Relaxed structures: BaGdO6I

In BaGdO6I, every Gd atom was replaced by Sc, Y, La or Dy. Each began in the structure of BaGdO6I, and the atoms and the lattice relaxed within its symmetry.

BaGdO6I (P312), spin-polarized, relaxed in r2SCAN (VASP):
{"group": "P312", "cell": {"a": 5.692, "c": 5.473}, "sites": [["Ba", "1c", "1/3", "2/3", 0], ["Gd", "1f", "2/3", "1/3", 0.5], ["I", "1b", 0, 0, 0.5], ["O", "6l", 0.2797, 0.0162, 0.6967]]}

BaGdO6I (P312), spin-polarized, relaxed in SCAN+rVV10 (VASP):
{"group": "P312", "cell": {"a": 5.678, "c": 5.415}, "sites": [["Ba", "1c", "1/3", "2/3", 0], ["Gd", "1f", "2/3", "1/3", 0.5], ["I", "1b", 0, 0, 0.5], ["O", "6l", 0.2814, 0.0171, 0.6991]]}

BaYO6I (P312), relaxed in r2SCAN (VASP):
{"group": "P312", "cell": {"a": 5.626, "c": 5.518}, "sites": [["Ba", "1c", "1/3", "2/3", 0], ["I", "1b", 0, 0, 0.5], ["O", "6l", 0.2841, 0.0193, 0.6952], ["Y", "1f", "2/3", "1/3", 0.5]]}

BaLaO6I (P312), unstable to distortion according to a learned potential, relaxed in SCAN+rVV10 (VASP):
{"group": "P312", "cell": {"a": 5.858, "c": 5.305}, "sites": [["Ba", "1c", "1/3", "2/3", 0], ["I", "1b", 0, 0, 0.5], ["La", "1f", "2/3", "1/3", 0.5], ["O", "6l", 0.2696, 0.0076, 0.702]]}

BaDyO6I (P312), spin-polarized, relaxed in SCAN+rVV10 (VASP):
{"group": "P312", "cell": {"a": 5.629, "c": 5.446}, "sites": [["Ba", "1c", "1/3", "2/3", 0], ["Dy", "1f", "2/3", "1/3", 0.5], ["I", "1b", 0, 0, 0.5], ["O", "6l", 0.2863, 0.0209, 0.6981]]}

BaScO6I (P312), held on the lattice of BaGdO6I, relaxed in PBEsol (VASP):
{"group": "P312", "cell": {"a": 5.676, "c": 5.434}, "sites": [["Ba", "1c", "1/3", "2/3", 0], ["I", "1b", 0, 0, 0.5], ["O", "6l", 0.2999, 0.0376, 0.6954], ["Sc", "1f", "2/3", "1/3", 0.5]]}

BaScO6I (P312), held on the lattice of BaGdO6I, relaxed in r2SCAN (VASP):
{"group": "P312", "cell": {"a": 5.692, "c": 5.472}, "sites": [["Ba", "1c", "1/3", "2/3", 0], ["I", "1b", 0, 0, 0.5], ["O", "6l", 0.2965, 0.0367, 0.693], ["Sc", "1f", "2/3", "1/3", 0.5]]}
